Relaxed point defects in MgBeSi2P4 (I-4)

Each is one defect in a periodic cell, named by the atoms that it adds and removes. Nearby atoms may have rearranged, and its site needn't be the most stable one. Unless it was free, the lattice is the bulk crystal's, which may come from another functional.

One Si vacancy (Be8Mg8P32Si15), relaxed in r2SCAN:
63
Lattice="-10.7353 0 0 0 -10.7353 0 16.103 16.103 10.4187" pbc="T T T"
Si -8.017 -8.105 0.008
Mg -0.001 -5.362 0.035
Si -2.645 -2.667 0.019
Si -8.069 -2.634 0.042
Mg -10.69 -0.035 0.018
P -6.685 1.45 1.344
P 1.468 -6.854 1.434
P -3.935 -6.812 1.373
P -6.784 -3.903 1.401
P -1.396 1.48 1.361
P -1.378 -3.86 1.46
P -3.863 -1.433 1.454
P 1.504 -1.345 1.501
Be -0.258 3.051 2.322
Si 2.713 -5.356 2.641
Si -2.707 -5.333 2.59
Be -5.324 -2.685 2.616
Be -5.373 2.715 2.583
Be 0.09 -2.582 2.663
Si -2.634 0.07 2.668
Si 2.764 0.174 2.769
P -4.163 -4.128 3.824
P 1.253 -4.094 3.83
P 4.223 -1.278 3.781
P -4.137 1.296 3.829
P -1.274 4.143 3.83
P -1.097 -1.095 3.919
P 4.04 4 3.857
Mg 2.342 2.143 4.777
Mg -2.635 -2.655 5.168
Mg 2.704 -2.611 5.192
Si 5.386 -0.025 5.215
Si 0.045 5.347 5.211
Si 5.322 5.309 5.197
Mg 8.067 2.661 5.254
P 0.098 0.209 5.352
P 1.318 3.947 6.437
P 4.033 1.237 6.508
P 6.613 4.124 6.61
P 4.087 6.588 6.58
P 9.477 6.564 6.588
P 1.213 9.532 6.627
P 6.655 9.493 6.619
P 9.418 1.174 6.723
Be 2.689 5.286 7.722
Si 5.315 2.667 7.774
Si 10.738 2.68 7.818
Be 8.049 5.352 7.812
Si 5.375 8.029 7.799
Si 10.705 8.03 7.817
Be 2.69 10.754 7.802
Be 8.004 10.705 7.887
P 12.21 6.757 8.949
P 3.92 3.959 9.012
P 9.292 3.954 9.027
P 6.827 6.771 9.018
P 3.927 9.326 9
P 9.27 9.299 9.041
P 6.787 12.185 9.047
P 12.209 12.17 9.043
Si 13.411 8.051 10.364
Mg 10.728 10.745 10.412
Mg 10.804 16.074 10.411
